Relaxed surfaces of Ca2CrRe2O12 (C2/c)

Miller indices refer to the conventional cell with roughly a = 7.5 Å, b = 11.4 Å, c = 11.6 Å, beta = 109.0°. A slab's termination, or an adsorbate's site, needn't be the most stable one. Unless it was free, the lattice is the bulk crystal's, which may come from another functional.

A (110) slab (8 Ca, 4 Cr, 48 O and 8 Re atoms), relaxed in r2SCAN with the first 32 atoms held:
68
Lattice="6.8976 0 0 2.1746 11.374 0 0 0 29.0973" pbc="T T F"
Ca 2.833 4.822 11.825
O 5.305 4.404 12.05
Cr 6.286 3.064 12.25
O 2.68 9.11 12.219
O 1.226 0.651 12.255
Re 2.777 1.3 12.742
O 0.883 3.559 12.662
O 3.91 -0.001 12.838
O 1.406 6.512 12.822
Ca 8.4 10.972 13.336
O 5.708 2.022 13.424
O 5.638 6.708 13.551
O 7.376 8.895 14.017
O 3.367 5.268 14.228
O 2.792 2.087 14.281
Re 8.282 7.461 14.292
Re 4.92 5.761 14.805
O 3.512 11.135 14.817
O 2.937 7.954 14.87
O 5.825 4.327 15.08
O 7.563 6.514 15.546
O 7.493 11.2 15.673
Ca 4.802 2.25 15.761
O 7.117 1.849 16.259
O 4.898 6.71 16.275
Re 1.352 0.548 16.355
O 5.421 9.663 16.435
O 2.903 1.197 16.843
Cr 6.915 10.158 16.847
O 3.624 4.112 16.879
O 7.897 8.818 17.047
Ca 3.471 8.4 17.272
O 1.241 4.763 7.088
O 0.779 2.4 8.511
O 6.638 9.639 8.506
Re 1.016 4.128 8.642
O 6.601 4.965 9.424
O 2.435 4.428 9.597
O 3.242 9.344 9.679
Ca 0.701 0.437 9.865
O 2.978 0.094 9.978
Re 6.347 10.201 10.076
O 8.175 7.705 10.406
O 7.828 10.898 10.714
Cr 2.761 8.27 10.811
O 6.377 2.248 10.861
O 3.78 6.929 10.993
O 5.802 8.924 11.097
Ca 6.116 6.589 11.186
O 3.283 2.442 11.564
O 3.021 10.78 17.534
Ca 7.086 6.633 17.911
O 7.4 4.298 18.001
O 2.524 6.293 18.104
O 6.824 10.974 18.236
Cr 3.543 4.952 18.287
O 5.373 2.324 18.383
O 5.026 5.517 18.691
Re 6.854 3.021 19.021
O 1.152 1.754 19.119
Ca 3.429 1.411 19.233
O 3.062 3.878 19.419
O 3.869 8.794 19.501
O 6.6 8.257 19.673
Re 5.288 9.094 20.455
O 6.564 3.583 20.591
O 5.524 10.822 20.587
O 5.062 8.459 22.01

A (11-1) slab (8 Ca, 4 Cr, 48 O and 8 Re atoms), relaxed in r2SCAN with the first 40 atoms held:
68
Lattice="6.8976 0 0 -1.9547 11.2802 0 0 0 30.226" pbc="T T F"
O 2.537 1.765 11.821
O 5.012 0.723 11.885
Ca 0.065 2.238 11.855
O 5.421 5.532 12.249
Ca 3.471 4.017 12.28
O 0.999 4.491 12.313
O 0.596 7.238 12.429
O 4.967 9.893 12.464
Cr 0.018 5.729 12.862
Re 3.527 7.483 13.392
O 5.535 3.131 13.602
O 3.02 5.88 13.746
Ca 0.079 9.239 13.801
O 2.394 8.633 14.007
O 0.599 1.328 14.123
O 5.078 7.769 14.151
O 3.057 0.077 14.339
O 2.87 2.906 14.323
O -0.089 5.649 14.484
Re 2.151 1.435 14.875
Re 5.514 3.145 15.351
O -1.099 10.212 15.742
O 4.795 1.674 15.903
O 4.608 4.504 15.887
O 0.169 3.252 16.104
O 0.633 8.091 16.075
O 3.316 7.228 16.219
Ca 5.631 6.622 16.425
O 2.69 9.981 16.48
O 2.13 1.449 16.624
Re 2.183 8.378 16.834
Cr -1.205 10.131 17.364
O 0.744 5.967 17.762
O 5.114 8.623 17.797
O 6.666 0.09 17.913
Ca 4.194 0.563 17.946
O 0.289 10.328 17.977
O 2.653 3.857 18.341
Ca 0.702 2.342 18.371
O 5.128 2.816 18.405
O 1.654 4.365 7.61
Re 1.464 4.605 9.274
O 1.075 6.285 9.545
O 3.521 0.489 9.736
O 0.216 3.538 9.851
O -0.799 8.999 10.008
O 3.405 9.658 10.032
O 2.981 4.256 10.058
O 0.408 0.405 10.318
Ca 1.428 8.391 10.506
Re 4.936 10.063 10.727
Cr 3.492 0.485 11.313
O 3.5 7.596 11.668
O 0.947 10.253 11.815
O 4.763 5.607 18.411
O 2.21 8.264 18.558
Cr 4.173 4.095 18.913
Re 0.774 5.798 19.499
Ca 4.282 7.469 19.72
O 0.36 4.176 19.908
O 4.683 0.325 20.168
O 2.305 6.203 20.194
O -0.389 6.861 20.218
O 0.552 1.042 20.375
O 4.144 4.091 20.49
O 4.635 9.576 20.681
Re 4.246 11.256 20.952
O 6.011 0.215 22.616

A (111) slab (12 Ca, 6 Cr, 72 O and 12 Re atoms), relaxed in r2SCAN with the first 34 atoms held:
102
Lattice="6.8976 0 0 -0.5937 14.5369 0 0 0 28.0983" pbc="T T F"
Ca 4.802 3.806 12.237
Ca 0.065 8.701 12.315
O 1.337 1.149 12.413
O 3.624 5.963 12.48
O 5.535 10.652 12.52
O 4.608 13.316 12.617
O 2.537 8.415 12.694
O 0.219 3.648 12.857
O 0.516 6.456 13.076
O 2.87 11.134 13.102
O 5.319 1.564 13.165
Cr 3.518 7.279 13.432
Re 1.352 2.505 13.485
Re 5.514 12.126 13.462
O 5.012 7.9 13.601
O 2.903 3.297 13.659
O 0.169 12.815 13.783
O 0.599 10.105 14.315
O 5.356 5.086 14.439
O 3.246 0.483 14.497
Re 0.009 5.878 14.613
Re 2.151 10.794 14.636
Cr 4.741 1.104 14.666
O 2.94 6.819 14.933
O 0.845 1.927 15.022
O 4.795 11.786 14.996
O 1.142 4.735 15.241
O 5.128 14.505 15.404
O 3.057 9.604 15.482
O 4.634 2.42 15.618
O 2.13 12.268 15.579
O 0.024 7.234 15.686
Ca 0.702 14.219 15.783
Ca 3.457 4.577 15.861
O 2.812 11.103 6.721
O 4.71 12.989 7.392
O 2.008 13.722 7.515
O 1.776 6.455 7.667
O 0.469 8.916 7.66
Re 3.123 12.388 7.779
O 6.269 1.455 8.034
O 3.07 2.003 8.025
Ca -0.211 13.827 8.097
Ca 2.8 4.462 8.155
O 5.069 3.855 8.255
O 5.594 6.786 8.403
O 0.524 11.617 8.406
Re 1.438 7.899 8.6
O 0.808 3.594 8.712
Cr 6.24 2.877 8.837
O 2.906 8.757 8.958
O 3.139 11.871 9.431
Re 2.917 1.427 9.635
O 5.458 10.461 9.71
O 1.369 0.649 9.797
O 3.38 5.93 9.792
Cr -0.102 11.332 9.878
O 4.174 0.302 10.012
Re 4.983 6.58 9.981
O 0.676 7.598 10.144
O 5.903 2.538 10.436
O 6.363 12.875 10.391
O 3.045 2.811 10.673
O 5.897 5.382 10.827
O 4.952 8.087 10.874
Ca 3.426 10.034 10.91
O 0.969 10.507 10.863
Ca 6.247 0.402 11.294
Ca 2.012 7.981 16.804
O 3.307 0.297 17.225
O -0.201 12.413 17.235
Ca 4.239 12.886 17.189
O 2.362 3.001 17.271
O 5.213 5.572 17.425
O 2.356 5.845 17.663
O 1.301 10.045 17.708
O 0.685 0.785 17.954
Re 3.275 1.804 18.118
O 4.085 8.081 18.087
Cr 0.869 11.588 18.22
O 4.879 2.454 18.306
O -0.008 7.735 18.301
O 2.207 12.46 18.388
Re 5.342 6.957 18.463
O 4.525 11.049 18.668
O 4.759 14.163 19.14
Cr 2.019 5.507 19.261
O 0.553 4.789 19.386
Re 6.821 0.484 19.498
O 2.665 1.597 19.695
O 0.243 11.304 19.692
O 3.19 4.528 19.843
Ca 5.458 3.921 19.944
Ca 0.978 9.093 20.001
O 5.189 6.38 20.073
O 1.99 6.928 20.064
Re 4.541 10.532 20.319
O 6.482 1.928 20.432
O 0.298 14.004 20.438
O 5.657 9.199 20.584
O 2.955 9.931 20.706
O 4.853 11.817 21.378

A (001) slab (4 Ca, 2 Cr, 24 O and 4 Re atoms), relaxed in r2SCAN:
34
Lattice="6.8976 0 0 -2.7683 6.3177 0 0 0 25.1281" pbc="T T F"
O -1.589 4.169 7.026
O -0.655 1.576 7.345
O 1.209 3.831 7.394
Re -0.386 3.243 7.805
Ca 2.392 5.94 8.241
O 0.074 6.065 8.7
O -2.527 5.841 9.404
O -0.619 3.331 9.512
Cr 1.734 0.049 9.876
O 4.758 0.946 10.207
O 1.651 1.64 10.172
O 2.423 4.778 11.307
O -0.565 5.571 11.277
Ca 0.414 3.287 11.611
Re 5.217 0.158 11.664
O -0.127 0.767 12.17
O 4.996 2.896 12.197
O 4.076 0.431 12.931
O 2.301 2.56 12.958
Ca 1.761 0.04 13.517
Re 3.855 3.169 13.464
O 3.881 4.866 13.821
O -0.029 4.073 13.851
O 4.314 2.381 14.921
O 0.524 1.687 14.956
Cr 0.441 3.278 15.252
O 0.025 6.314 15.616
O 1.933 3.804 15.724
O -0.668 3.579 16.428
Ca 3.912 3.705 16.887
Re 2.56 0.084 17.323
O -1.802 5.813 17.734
O 2.83 1.751 17.783
O 0.995 5.476 18.102

A (010) slab (8 Ca, 4 Cr, 48 O and 8 Re atoms), relaxed in r2SCAN:
68
Lattice="7.5475 0 0 -3.5728 10.8766 0 0 0 25.72" pbc="T T F"
O -1.012 6.152 7.249
O -0.574 10.163 7.249
O 3.642 6.038 7.282
O 2.32 10.277 7.282
O -0.042 1.897 7.518
O 2.029 3.542 7.518
Ca 1.268 5.79 8.217
Re 5.081 6.443 8.155
Re 0.881 9.872 8.155
Ca -2.853 10.525 8.217
Cr 0.994 2.719 8.446
O -2.583 8.135 8.518
O 0.998 8.18 8.518
O 1.674 1.473 9.346
O 0.314 3.965 9.346
O 5.166 5.442 9.551
O 0.796 10.873 9.551
O 2.53 5.844 10.123
O 3.432 10.47 10.123
O 6.125 2.237 10.419
O 3.409 3.201 10.419
O -0.437 6.836 10.743
O -1.149 9.479 10.743
Re 6.567 0.819 11.274
Re 2.968 4.62 11.274
Ca 2.854 0.881 11.383
Ca -0.867 4.558 11.383
Cr -0.793 8.157 11.662
O 5.194 0.286 12.216
O 0.461 1.157 12.162
O 1.527 4.281 12.162
O 4.341 5.152 12.216
O -2.077 7.832 12.634
O 0.491 8.483 12.634
O 3.483 2.394 13.086
O 6.052 3.044 13.086
O -0.366 5.724 13.504
O -1.219 10.59 13.504
O 2.448 6.595 13.558
O 3.514 9.72 13.558
Cr 4.767 2.719 14.058
Ca 4.841 6.319 14.337
Ca 1.121 9.996 14.337
Re 1.007 6.257 14.446
Re -2.592 10.058 14.446
O 5.123 1.398 14.977
O 4.412 4.041 14.977
O 0.565 7.675 15.301
O -2.151 8.639 15.301
O 0.542 0.406 15.597
O 1.445 5.032 15.597
O 3.179 0.004 16.169
O -1.192 5.435 16.169
O 3.661 6.911 16.374
O 2.301 9.404 16.374
O 2.977 2.697 17.202
O 6.558 2.742 17.202
Cr 2.981 8.157 17.274
Ca 6.828 0.352 17.503
Ca 2.707 5.087 17.503
Re 3.094 1.004 17.565
Re -1.107 4.434 17.565
O 1.946 7.335 18.202
O 4.016 8.98 18.202
O 1.655 0.599 18.438
O 0.332 4.839 18.438
O 4.548 0.713 18.471
O 4.986 4.725 18.471

A (111) slab (12 Ca, 6 Cr, 72 O and 12 Re atoms), relaxed in r2SCAN with the first 60 atoms held:
102
Lattice="6.8976 0 0 -0.5937 14.5369 0 0 0 31.1463" pbc="T T F"
O 5.535 10.652 11.68
O 4.608 13.316 11.777
O 2.537 8.415 11.854
O 0.219 3.648 12.017
O 0.516 6.456 12.237
O 5.319 1.564 12.326
O 2.87 11.134 12.262
Re 1.352 2.505 12.646
Cr 3.518 7.279 12.593
Re 5.514 12.126 12.623
O 2.903 3.297 12.819
O 5.012 7.9 12.762
O 0.169 12.815 12.944
O 0.599 10.105 13.476
O 5.356 5.086 13.6
O 3.246 0.483 13.657
Cr 4.741 1.104 13.827
Re 0.009 5.878 13.774
Re 2.151 10.794 13.796
O 2.94 6.819 14.094
O 0.845 1.927 14.182
O 4.795 11.786 14.157
O 1.142 4.735 14.402
O 3.057 9.604 14.642
O 5.128 14.505 14.565
O 2.13 12.268 14.739
O 4.634 2.42 14.779
O 0.024 7.234 14.846
Ca 0.702 14.219 14.944
Ca 3.457 4.577 15.022
Ca 2.033 7.998 16.124
Ca 4.194 12.893 16.203
O 5.467 5.341 16.3
O 3.361 0.307 16.407
O 0.856 10.155 16.368
O 2.433 2.971 16.504
O -0.232 12.606 16.581
O 4.348 7.839 16.744
O 0.696 0.788 16.989
O 4.645 10.647 16.964
O 2.551 5.756 17.053
Re 3.339 1.781 17.35
Cr 0.75 11.47 17.32
Re 5.482 6.697 17.373
O 0.135 7.489 17.546
O 2.244 12.092 17.489
O 4.892 2.47 17.67
O 4.728 14.297 18.203
O 2.587 9.278 18.327
O 0.478 4.675 18.384
Re 6.874 0.449 18.523
Re 4.138 10.07 18.501
Cr 1.972 5.296 18.553
O 0.171 11.011 18.821
O 2.62 1.441 18.884
O 4.975 6.119 18.909
O 5.271 8.927 19.129
O 2.954 4.16 19.292
O 0.289 13.795 19.369
O -0.045 1.923 19.466
O 3.442 2.169 7.243
O 5.773 6.819 7.5
O 0.626 11.581 7.763
O 3.254 6.573 8.602
Re 3.262 1.534 8.801
O 1.717 0.745 8.907
Re 4.923 6.605 8.95
O 5.419 10.579 8.99
O 4.613 0.474 9.134
Cr 0.035 11.198 9.166
O 5.465 5.109 9.683
O 3.338 2.845 9.944
O 1.108 10.101 9.937
O 5.227 8.009 10.001
O -0.088 12.581 10.098
Ca 6.646 0.084 10.217
Ca 3.549 9.892 10.262
Ca 4.765 3.88 11.5
Ca 0.078 8.726 11.495
O 1.38 1.175 11.553
O 3.596 5.962 11.652
O 1.894 6.612 19.494
Ca 0.726 8.695 19.647
O 4.111 11.4 19.593
Ca 5.412 3.849 19.651
Ca 1.941 2.683 20.884
Ca 5.742 12.491 20.929
O 4.985 14.53 21.048
O 0.263 4.566 21.145
O 4.382 2.474 21.21
O 2.153 9.73 21.202
O 0.025 7.466 21.463
Cr 5.455 1.376 21.98
O 0.877 12.101 22.012
O 0.071 1.996 22.156
Re 0.568 5.97 22.196
O 3.774 11.83 22.24
Re 2.229 11.04 22.345
O 2.236 6.002 22.545
O 4.864 0.994 23.384
O 6.615 5.756 23.646
O 2.048 10.406 23.903

A (10-1) slab (12 Ca, 6 Cr, 72 O and 12 Re atoms), relaxed in r2SCAN with the first 58 atoms held:
102
Lattice="11.4483 0 0 0 11.5474 0 0 0 30.0072" pbc="T T F"
O 8.108 6.337 12.395
O 2.384 10.985 12.395
O 3.187 2.588 12.535
O 8.911 3.186 12.535
Re 4.513 1.481 12.572
Re 10.237 4.292 12.572
Ca 4.543 7.218 12.564
Ca 10.267 10.103 12.564
O 6.006 2.325 12.679
O 0.282 3.449 12.679
O 1.035 6.197 12.734
O 6.759 11.124 12.734
O 11.427 0.424 13.688
O 5.703 5.35 13.688
O 6.456 8.099 13.743
O 0.731 9.222 13.743
Ca 7.918 1.445 13.858
Ca 2.194 4.329 13.858
Re 7.948 7.255 13.85
O 9.275 8.361 13.887
O 3.551 8.96 13.887
Re 2.224 10.066 13.85
O 4.354 0.563 14.027
O 10.078 5.211 14.027
O 3.318 6.316 14.681
O 9.042 11.005 14.681
O 9.978 2.311 14.936
O 4.254 3.462 14.936
Cr 11.366 1.38 15.004
Cr 5.642 4.394 15.004
O 1.306 2.311 15.072
O 7.03 3.462 15.072
O 7.966 6.316 15.327
O 2.242 11.005 15.327
O 6.93 0.563 15.98
O 1.206 5.211 15.98
Ca 3.365 1.445 16.149
Ca 9.09 4.329 16.149
O 2.009 8.361 16.12
O 7.733 8.96 16.12
Re 3.336 7.255 16.157
Re 9.06 10.066 16.157
O 11.305 0.424 16.319
O 5.581 5.35 16.319
O 4.828 8.099 16.264
O 10.553 9.222 16.264
O 5.278 2.325 17.329
O 11.002 3.449 17.329
O 10.249 6.197 17.274
O 4.525 11.124 17.274
Re 6.771 1.481 17.436
Re 1.047 4.292 17.436
Ca 6.741 7.218 17.443
Ca 1.017 10.103 17.443
O 8.097 2.588 17.473
O 2.373 3.186 17.473
O 3.176 6.337 17.613
O 8.9 10.985 17.613
O 5.255 6.016 7.759
O 10.979 11.305 7.759
O 4.587 8.513 8.8
O 10.311 8.808 8.8
Re 5.482 7.048 9.082
Re 11.206 10.273 9.082
O 7.194 7.334 9.269
O 1.47 9.987 9.269
O 1.117 6.394 10.115
O 6.841 10.927 10.115
Ca 9.253 7.372 10.378
Ca 3.529 9.949 10.378
O 4.878 6.251 10.51
O 10.602 11.07 10.51
O 4.443 0.522 11.13
O 10.167 5.252 11.13
O 11.186 8.222 11.417
O 5.462 9.099 11.417
Cr 1.107 7.228 11.452
O 2.552 8.102 11.512
O 8.276 9.219 11.512
Cr 6.831 10.093 11.452
O 8.732 8.102 18.496
O 3.008 9.219 18.496
Cr 10.177 7.228 18.556
O 0.098 8.222 18.59
O 5.822 9.099 18.59
Cr 4.453 10.093 18.556
O 6.841 0.522 18.878
O 1.117 5.252 18.878
O 6.406 6.251 19.498
O 0.682 11.07 19.498
Ca 2.031 7.372 19.63
Ca 7.755 9.949 19.63
O 10.167 6.394 19.893
O 4.443 10.927 19.893
O 4.09 7.334 20.738
O 9.814 9.987 20.738
Re 5.802 7.048 20.925
Re 0.078 10.273 20.925
O 6.697 8.513 21.207
O 0.973 8.808 21.207
O 6.029 6.016 22.248
O 0.305 11.305 22.248
